Relaxed structures: I4/mmm MoSi2(001) on I41/amd YSi2(001)

8 cells of MoSi2(001) on 5 of YSi2(001), with [1-10] along [2-10]; the film is strained by −2.3% and −2.3% in the plane and +1.2% along its normal. The learned potential PET-MAD placed the film on the substrate, for up to three pairs of terminations. DFT then relaxed up to 6 Å on each side of the interface, with the rest of the substrate held and the rest of the film rigid, and the same atoms of each slab alone.

The strained slab of I4/mmm MoSi2(001) alone (24 Mo and 48 Si atoms), relaxed in r2SCAN+rVV10:
72
Lattice="3.9527 7.9054 0 -7.9054 3.9527 0 0 0 24" pbc="T T F"
Si 0.012 0.984 6.831
Si -3.941 2.961 6.831
Si -0.976 3.949 6.831
Si 1.988 4.937 6.831
Si -4.929 5.925 6.831
Si -1.965 6.913 6.831
Si 1 7.902 6.831
Si -2.953 9.878 6.831
Mo -1.965 1.972 8.085
Mo 1 2.961 8.085
Mo -5.917 3.949 8.085
Mo -2.953 4.937 8.085
Mo 0.012 5.925 8.085
Mo 2.976 6.913 8.085
Mo -3.941 7.902 8.085
Mo -0.976 8.89 8.085
Si 0.011 0.984 9.361
Si -3.941 2.961 9.361
Si -0.977 3.949 9.361
Si 1.988 4.937 9.361
Si -4.929 5.925 9.361
Si -1.965 6.913 9.361
Si 1 7.902 9.361
Si -2.953 9.878 9.361
Si -1.966 1.973 10.675
Si 0.998 2.961 10.675
Si -5.919 3.95 10.675
Si -2.955 4.938 10.675
Si 0.01 5.926 10.675
Si 2.974 6.914 10.675
Si -3.943 7.902 10.675
Si -0.978 8.89 10.675
Mo 0.01 0.985 12.001
Mo -3.943 2.962 12.001
Mo -0.978 3.95 12.001
Mo 1.986 4.938 12.001
Mo -4.931 5.926 12.001
Mo -1.966 6.914 12.001
Mo 0.998 7.902 12.001
Mo -2.955 9.879 12.001
Si -1.967 1.973 13.293
Si 0.997 2.961 13.293
Si -5.92 3.949 13.293
Si -2.955 4.937 13.293
Si 0.009 5.926 13.293
Si 2.974 6.914 13.293
Si -3.943 7.902 13.293
Si -0.979 8.89 13.293
Si 0.014 0.985 14.611
Si -3.939 2.962 14.611
Si -0.974 3.95 14.611
Si 1.99 4.938 14.611
Si -4.927 5.926 14.611
Si -1.962 6.914 14.611
Si 1.002 7.903 14.611
Si -2.95 9.879 14.611
Mo -1.962 1.974 15.861
Mo 1.003 2.963 15.861
Mo -5.915 3.951 15.861
Mo -2.95 4.939 15.861
Mo 0.014 5.927 15.861
Mo 2.979 6.915 15.861
Mo -3.938 7.903 15.861
Mo -0.974 8.892 15.861
Si 0.016 0.985 17.15
Si -3.937 2.961 17.15
Si -0.972 3.95 17.15
Si 1.992 4.938 17.15
Si -4.925 5.926 17.15
Si -1.961 6.914 17.15
Si 1.004 7.902 17.15
Si -2.949 9.879 17.15
